Relaxed structures from a DFT study of N on O's site in amorphous In-Zn oxide (In:Zn = 5:1)

They can include metastable forms and reference structures, such as a clean host or a free molecule. Learned potentials proposed many of the starting structures, and made any amorphous part.

A periodic cell (In60NO101Zn12, charge -1), relaxed in HSE06:
174
Lattice="13.2382 0 0 0 13.2382 0 0 0 13.2382" pbc="T T T"
In 10.013 10.314 0.02
O 3.668 11.693 0.001
O 7.409 2.015 0.184
In 11.16 1.714 0.313
In 13.116 12.228 0.253
O 10.042 6.725 0.406
Zn 7.255 8.28 0.364
O 5.991 6.763 0.548
Zn 7.914 0.036 0.602
O 2.051 8.338 0.618
O 12.436 8.462 0.558
In 5.382 1.921 0.673
In 2.334 10.306 0.705
In 5.48 11.091 0.913
In 4.005 7.553 0.97
O 10.408 3.507 1.096
O 11.341 11.448 1.087
O 5.928 13.132 1.09
O 1.412 3.345 1.22
In 3.356 4.219 1.451
In 0.69 7.091 1.52
O 12.47 0.731 1.634
O 9.511 0.754 1.56
O 2.637 6.064 1.59
In 1.454 1.373 1.718
O 7.893 4.685 1.742
O 4.232 9.642 1.72
O 0.797 11.039 1.872
O 3.708 2.181 1.967
O 10.009 9.376 2.032
In 8.398 2.655 2.2
Zn 9.689 7.361 2.196
In 12.149 9.729 2.228
O 7.75 7.952 2.255
O 7.179 11.306 2.293
O 13.099 5.437 2.395
In 6.595 6.122 2.569
In 11.208 4.541 2.73
In 10.979 12.828 2.706
O 6.491 1.944 2.856
O 4.855 7.355 3.035
O 4.667 4.653 3.231
In 8.248 9.806 3.258
In 6.175 13.028 3.272
O 1.554 0.313 3.429
O 12.995 8.16 3.412
N 10.221 6.167 3.631
O 12.127 11.312 3.717
O 12.507 3.244 3.82
O 9.687 3.276 3.787
In 4.544 9.343 3.815
In 4.591 2.671 3.85
In 1.069 11.486 3.939
In 0.783 4.632 4.115
O 2.468 9.792 4.089
O 4.907 11.384 4.253
O 10.239 0.425 4.407
O 4.632 0.73 4.533
In 4.051 6.181 4.598
O 6.698 9.403 4.65
O 9.481 10.852 4.589
O 2.283 3.182 4.73
O 1.978 6.392 4.676
Zn 11.618 7.029 4.666
O 6.88 5.904 4.785
In 11.148 2.191 4.937
In 8.959 5.012 4.91
In 1.194 8.425 4.92
O 7.18 13.011 5.14
In 1.396 1.242 5.312
Zn 3.692 12.434 5.399
In 11.328 10.327 5.475
O 4.496 8.03 5.635
O 12.9 5.698 5.686
Zn 6.651 7.709 5.654
O 0.192 10.142 5.663
O 1.838 12.335 5.727
O 12.684 1.061 5.842
In 9.152 12.539 5.75
O 5.089 3.045 5.945
O 7.98 3.387 5.934
O 10.957 8.375 5.892
In 6.269 11.077 5.911
In 5.853 1.074 6.278
Zn 6.428 4.46 6.259
O 3.695 5.471 6.678
O 9.893 5.483 6.727
In 3.176 3.415 6.849
O 10.935 2.848 6.946
In 1.562 6.037 6.898
O 2.758 1.415 6.973
O 1.586 8.081 7.041
O 4.964 12.49 6.967
O 7.87 7.948 7.081
O 11.299 11.664 7.141
In 11.816 4.756 7.239
O 7.983 11.31 7.163
O 1.163 4.061 7.348
In 0.793 11.228 7.304
O 9.523 0.612 7.39
In 3.62 8.797 7.409
In 9.874 7.446 7.456
In 8.856 2.651 7.6
O 5.468 9.885 7.558
In 11.742 0.618 7.651
O 6.926 1.325 8.001
O 6.532 5.148 8.022
O 11.833 6.769 8.208
O 2.638 10.613 8.207
In 7.517 9.536 8.321
O 0.384 13.023 8.25
In 4.681 5.627 8.744
In 8.057 12.841 8.689
In 2.274 0.581 8.781
O 9.716 9.2 8.812
O 13.097 10.052 8.916
In 4.696 11.432 8.886
O 4.048 7.564 8.973
O 3.498 3.916 9.093
In 0.063 7.923 9.063
In 11.129 10.713 9.086
O 12.264 4.238 9.296
O 1.355 6.209 9.322
O 8.947 3.451 9.523
In 1.217 4.077 9.461
O 9.319 6.586 9.62
O 6.716 11.463 9.624
O 4.186 0.121 9.688
Zn 5.801 1.231 9.664
O 11.517 1.202 9.678
In 7.702 5.312 9.741
O 9.639 11.925 9.723
O 1.484 2.065 10.032
Zn 11.209 5.877 9.988
O 7.026 8.816 10.202
In 1.913 10.445 10.367
O 7.78 0.657 10.538
O 5.893 2.956 10.474
In 10.949 3.108 10.518
O 5.833 6.088 10.534
O 4.017 10.194 10.495
O 1.683 12.582 10.496
In 5.047 8.281 10.696
In 9.783 8.319 10.741
O 1.141 8.542 10.776
In 0.022 0.862 10.925
O 11.772 7.569 10.883
In 3.953 3.33 11.174
In 9.839 13.227 11.235
In 7.759 2.564 11.394
In 1.974 6.715 11.409
O 11.066 10.086 11.394
In 7.387 10.577 11.375
O 2.125 4.471 11.47
O 10.833 4.878 11.688
O 7.764 4.661 11.842
O 9.801 1.968 11.923
In 3.097 13.119 11.927
Zn 12.818 9.231 11.991
O 12.566 2.603 12.091
O 3.828 7.293 12.056
O 11.78 13.176 12.135
O 4.131 1.558 12.242
O 0.883 10.736 12.332
Zn 5.954 5.417 12.388
O 8.672 9 12.366
O 8.649 11.899 12.579
O 0.348 6.121 12.746
Zn 11.696 6.738 12.705
In 0.507 4.088 12.815
O 6.136 9.731 12.774
O 1.358 0.458 13.066
O 4.748 4.019 13.112
In 9.273 4.908 13.219
